Relaxed point defects in CaBi4O9 (Cmc21)

Each is one defect in a periodic cell, named by the atoms that it adds and removes. Nearby atoms may have rearranged, and its site needn't be the most stable one. Unless it was free, the lattice is the bulk crystal's, which may come from another functional.

One O vacancy (Bi32Ca8O71, charge +1, atomic moments summing to 0.9 μB), loosely relaxed in r2SCAN:
111
Lattice="0 0 -11.2841 0 -11.1951 -5.6421 -12.8815 2.7988 -5.6421" pbc="T T T"
O -11.473 -8.205 -21.2
Bi -10.792 -6.972 -19.584
O -12.847 -6.422 -19.36
O -6.514 -8.443 -18.573
O -11.439 -3.045 -18.352
O -11.427 -8.667 -18.332
O -10.555 -6.092 -17.596
Bi -5.184 -9.969 -17.388
Bi -7.583 -7.13 -17.152
O -4.13 -6.531 -16.721
Bi -10.738 -4.194 -16.734
O -8.754 -3.696 -16.711
O -6.46 -5.576 -15.765
O -6.419 -2.73 -15.758
O -6.42 -8.307 -15.725
O -11.439 -8.166 -15.526
O -11.454 -2.565 -15.524
O -2.271 -7.897 -14.807
O -10.596 -5.081 -14.788
O -10.607 0.495 -14.818
Bi -5.152 -6.798 -14.492
Bi -7.69 -3.996 -14.529
Bi -5.157 -1.275 -14.536
Bi -7.601 1.436 -14.538
Ca -0.016 -6.912 -14.221
Ca -12.879 1.444 -14.226
O -4.121 -10.266 -13.897
Bi -2.132 -9.791 -13.932
O -8.745 -7.473 -13.934
Bi -10.736 -6.993 -13.933
O -4.146 -4.654 -13.918
Bi -2.153 -4.187 -13.932
O -8.754 -1.868 -13.922
Bi -10.748 -1.391 -13.931
O -6.449 -0.051 -12.989
O -6.415 -8.48 -12.948
O -6.438 -5.674 -12.936
O -6.428 -2.86 -12.937
O -11.438 -8.63 -12.717
O -1.461 -5.83 -12.709
O -11.453 -3.025 -12.716
O -2.277 -8.908 -11.995
O -10.592 -6.1 -11.99
O -2.311 -3.304 -11.99
O -10.599 -0.519 -11.98
Bi -5.159 -9.974 -11.751
Bi -7.689 -7.193 -11.755
Bi -5.205 -4.376 -11.698
Bi -7.7 -1.578 -11.723
Ca 0 -9.858 -11.379
Ca -0.016 -4.271 -11.399
Bi -2.154 -7.004 -11.111
O -4.144 -6.543 -11.104
Bi -10.735 -4.186 -11.131
O -8.75 -3.676 -11.124
Bi -2.141 -1.402 -11.116
O -4.124 -0.891 -11.105
Bi -10.733 1.378 -11.087
O -8.749 1.851 -11.058
O -0.005 -7.552 -10.899
O -12.877 -4.752 -10.894
O -0.014 -1.974 -10.911
O -6.474 -8.318 -10.08
O -6.459 -5.527 -10.097
O -6.439 -2.702 -10.128
O -6.424 0.098 -10.126
O -1.46 -5.364 -9.888
O -11.449 -2.562 -9.886
O -1.43 0.236 -9.882
O -2.291 -7.891 -9.169
O -10.505 -5.049 -9.203
O -2.301 -2.287 -9.172
O -10.599 0.502 -9.142
Bi -5.207 -6.844 -8.883
Bi -7.697 -3.985 -8.918
Bi -5.182 -1.219 -8.91
Bi -7.682 1.532 -8.885
Ca -0.013 -6.934 -8.578
O -4.13 -10.272 -8.273
Bi -2.144 -9.789 -8.291
O -4.14 -4.661 -8.261
Bi -2.151 -4.189 -8.291
O -8.753 -1.861 -8.274
Bi -10.749 -1.404 -8.284
O -0.003 -9.238 -8.087
O -0.013 -3.643 -8.074
O -6.463 -5.701 -7.266
O -6.432 -2.883 -7.308
O -6.428 -0.083 -7.295
O -1.452 -5.828 -7.067
O -1.418 -0.225 -7.065
O -2.286 -8.906 -6.345
O -2.299 -3.301 -6.348
O -10.604 -0.53 -6.34
Bi -5.183 -4.372 -6.103
Bi -7.69 -1.594 -6.091
Ca -0.002 -9.854 -5.773
Ca -0.012 -4.263 -5.756
Bi -2.145 -7.004 -5.472
Bi -2.135 -1.404 -5.471
Bi -10.743 1.379 -5.483
O -4.126 -0.927 -5.45
O -8.764 1.869 -5.443
O -0.007 -1.968 -5.237
O -6.43 0.066 -4.45
O -1.455 -5.365 -4.243
O -1.446 0.232 -4.246
O -2.309 -2.289 -3.526
Ca -0.007 -1.339 -2.927
O -0.013 -3.646 -2.43
O -1.444 -0.23 -1.425

One interstitial O atom (Bi32Ca8O73, charge -1, atomic moments summing to 0.9 μB), loosely relaxed in r2SCAN:
113
Lattice="0 0 -11.2841 0 -11.1951 -5.6421 -12.8815 2.7988 -5.6421" pbc="T T T"
O -11.456 -8.155 -21.196
Ca -12.875 -4.132 -19.871
O -8.743 -7.426 -19.686
Bi -10.743 -6.992 -19.593
O -6.353 -8.501 -18.593
O -11.424 -3.024 -18.351
O -11.465 -8.58 -18.336
O -10.609 -6.101 -17.647
Bi -5.165 -10.016 -17.323
Bi -7.749 -7.341 -17.319
Ca -12.85 -1.459 -17.036
Bi -10.739 -4.206 -16.751
O -4.131 -6.508 -16.722
O -8.754 -3.722 -16.694
O -12.861 0.845 -16.534
O -6.428 -8.338 -15.711
O -6.453 -5.506 -15.693
O -6.466 -2.729 -15.716
O -9.262 -8.208 -15.561
O -11.76 -8.228 -15.529
O -11.407 -2.565 -15.5
O -2.321 -7.876 -14.813
O -10.596 -5.167 -14.838
O -10.578 0.524 -14.818
Bi -5.167 -6.799 -14.523
Bi -7.703 -4.036 -14.497
Bi -5.191 -1.26 -14.498
Bi -7.715 1.545 -14.376
Ca -12.861 -4.174 -14.208
Ca -12.877 1.47 -14.2
Bi -10.642 -7.132 -14.084
Bi -2.154 -9.786 -13.955
O -4.135 -10.281 -13.899
O -4.13 -4.677 -13.865
Bi -2.142 -4.197 -13.922
O -8.758 -1.839 -13.867
Bi -10.747 -1.353 -13.885
O -0.02 -9.228 -13.74
O -8.658 -7.354 -13.454
O -6.415 -5.702 -12.852
O -6.443 -2.891 -12.907
O -6.424 -0.119 -12.9
O -11.417 -8.664 -12.772
O -6.34 -8.493 -12.838
O -1.429 -5.828 -12.709
O -11.445 -3.015 -12.707
O -10.707 -6.099 -12.095
O -2.307 -8.869 -12.018
O -2.258 -3.317 -11.974
O -10.702 -0.424 -11.955
O -8.658 1.658 -11.983
Bi -5.18 -4.371 -11.67
Bi -7.699 -1.581 -11.687
Bi -5.129 -10.045 -11.625
Bi -7.547 -7.19 -11.556
Ca -12.865 -7.062 -11.472
Ca -0.086 -9.854 -11.426
Ca -12.877 -1.422 -11.388
O -8.738 -9.277 -11.065
Bi -2.149 -6.989 -11.104
O -4.124 -6.487 -11.073
Bi -10.747 -4.241 -11.149
O -8.762 -3.757 -11.093
Bi -2.13 -1.406 -11.108
O -4.13 -0.961 -11.079
Bi -10.547 1.559 -11.098
O -0.007 -7.546 -10.896
O -6.386 -8.337 -10.05
O -6.461 -5.559 -10.095
O -6.454 -2.745 -10.075
O -6.463 0.079 -10.056
O -1.417 -5.364 -9.888
O -11.433 -2.587 -9.903
O -1.44 0.246 -9.914
O -2.34 -7.875 -9.176
O -10.627 -5.097 -9.187
O -2.275 -2.294 -9.171
O -10.56 0.51 -9.223
Bi -5.21 -1.238 -8.859
Bi -5.179 -6.816 -8.801
Bi -7.703 -4.037 -8.844
Bi -7.606 1.617 -8.723
Bi -2.148 -9.782 -8.296
O -4.135 -4.661 -8.289
Bi -2.142 -4.201 -8.294
O -8.75 -1.886 -8.255
Bi -10.73 -1.388 -8.322
O -4.127 -10.293 -8.227
O -0.067 -9.263 -8.115
O -0.016 -3.632 -8.084
O -12.867 -0.85 -8.087
O -6.445 -5.658 -7.3
O -6.465 -2.868 -7.26
O -6.423 -0.082 -7.234
O -1.441 -5.849 -7.081
O -1.487 -0.228 -7.098
O -2.339 -3.351 -6.361
O -10.578 -0.485 -6.376
O -2.336 -8.899 -6.341
Bi -5.225 -4.382 -6.058
Bi -7.688 -1.566 -6.011
Bi -2.143 -7.001 -5.474
Bi -2.151 -1.441 -5.491
O -4.155 -1.023 -5.484
Bi -10.72 1.414 -5.48
O -0.028 -7.563 -5.259
O -0.102 -1.951 -5.29
O -6.426 0.044 -4.432
O -1.597 0.251 -4.293
O -1.448 -5.36 -4.244
O -2.341 -2.318 -3.514
Ca -0.061 -1.364 -2.978
O -1.453 -0.251 -1.432

Bi in place of one O atom (Bi33Ca8O71, charge +2, atomic moments summing to 0.9 μB), loosely relaxed in r2SCAN:
112
Lattice="0 0 -11.2841 0 -11.1951 -5.6421 -12.8815 2.7988 -5.6421" pbc="T T T"
O -11.465 -8.207 -21.157
Bi -10.688 -6.991 -19.67
O -8.643 -7.382 -19.42
O -6.016 -8.519 -18.764
O -11.561 -2.893 -18.433
O -11.427 -8.515 -18.182
Bi -6.995 -7.163 -17.528
Bi -10.738 -4.111 -16.919
O -4.18 -6.473 -16.805
O -8.696 -3.607 -16.751
O -8.967 -9.146 -16.667
O -12.873 0.813 -16.497
Bi -9.632 -7.056 -16.27
O -6.39 -5.515 -15.834
O -6.411 -2.708 -15.802
O -6.257 -8.391 -15.736
O -11.454 -2.61 -15.582
O -11.42 -8.033 -15.5
O -2.362 -7.882 -14.852
O -10.664 -5.336 -14.892
O -10.599 0.508 -14.719
Bi -7.688 -3.978 -14.602
Bi -7.574 1.598 -14.574
Bi -5.125 -6.771 -14.51
Bi -5.198 -1.242 -14.54
O -8.951 -7.406 -14.246
Ca -0.077 -6.922 -14.229
O -4.167 -4.57 -13.974
Bi -2.16 -4.166 -13.958
O -8.762 -1.883 -13.958
Bi -10.757 -1.445 -13.973
Bi -2.204 -9.776 -13.945
O -0.088 -9.252 -13.733
O -12.867 -0.849 -13.723
Bi -10.932 -6.937 -13.602
O -6.392 -8.426 -12.956
O -6.421 -5.646 -12.976
O -6.466 -2.856 -12.978
O -6.448 -0.081 -12.926
O -1.515 -5.818 -12.76
O -11.438 -3.119 -12.781
O -11.5 -8.678 -12.642
O -2.45 -8.942 -12.006
O -2.304 -3.32 -11.99
O -10.562 -0.623 -11.983
Bi -5.184 -4.275 -11.787
Bi -5.144 -9.975 -11.747
O -10.605 -6.126 -11.729
Bi -7.703 -1.564 -11.731
Bi -5.051 1.064 -11.695
Bi -7.543 -7.085 -11.649
Ca -0.209 -9.884 -11.411
Ca -0.054 -4.262 -11.426
Bi -2.165 -7.03 -11.166
O -4.132 -6.485 -11.202
Bi -10.779 -4.118 -11.054
O -8.779 -3.694 -11.094
Bi -2.13 -1.439 -11.109
O -4.141 -1.043 -11.128
Bi -10.884 1.222 -11.131
O -0.144 -7.586 -10.997
O -6.373 -8.256 -10.179
O -6.457 -5.527 -10.219
O -6.445 -2.73 -10.156
O -6.451 0.015 -10.114
O -1.472 -5.382 -9.917
O -11.512 -2.468 -9.925
O -1.502 0.198 -9.862
O -2.378 -7.928 -9.188
O -2.248 -2.268 -9.155
Bi -5.014 -6.735 -9.051
O -10.621 -4.969 -9.117
O -10.631 0.573 -9.144
Bi -7.707 -3.995 -8.944
Bi -5.191 -1.295 -8.88
Bi -7.511 1.502 -8.83
Ca -0.05 -6.94 -8.673
Ca -0.016 -1.311 -8.543
O -4.125 -4.547 -8.365
Bi -2.18 -9.79 -8.259
Bi -2.128 -4.181 -8.338
O -8.809 -1.883 -8.286
Bi -10.791 -1.343 -8.31
O -4.169 0.89 -8.307
O -0.1 -9.171 -7.924
O -6.26 -5.548 -7.407
O -6.448 -0.024 -7.353
O -6.434 -2.82 -7.335
O -1.478 -5.849 -7.121
O -1.488 -0.249 -7.048
O -2.31 -3.318 -6.369
O -2.383 -8.921 -6.312
O -10.587 -0.507 -6.335
Bi -5.105 -4.217 -6.092
Bi -7.724 -1.582 -6.086
Ca -0.086 -4.318 -5.804
Ca -0.127 -9.824 -5.599
Bi -2.2 -6.991 -5.505
Bi -2.208 -1.421 -5.479
O -4.193 -0.967 -5.505
Bi -10.734 1.343 -5.398
O -8.77 1.904 -5.382
O -0.048 -7.508 -5.246
O -0.066 -2.019 -5.233
O -6.428 0.113 -4.468
O -1.514 -5.35 -4.278
O -1.475 0.217 -4.216
O -2.349 -2.254 -3.531
Ca -0.07 -1.323 -2.92
O -4.108 0.787 -2.595
O -0.061 -3.563 -2.448
O -1.444 -0.216 -1.383
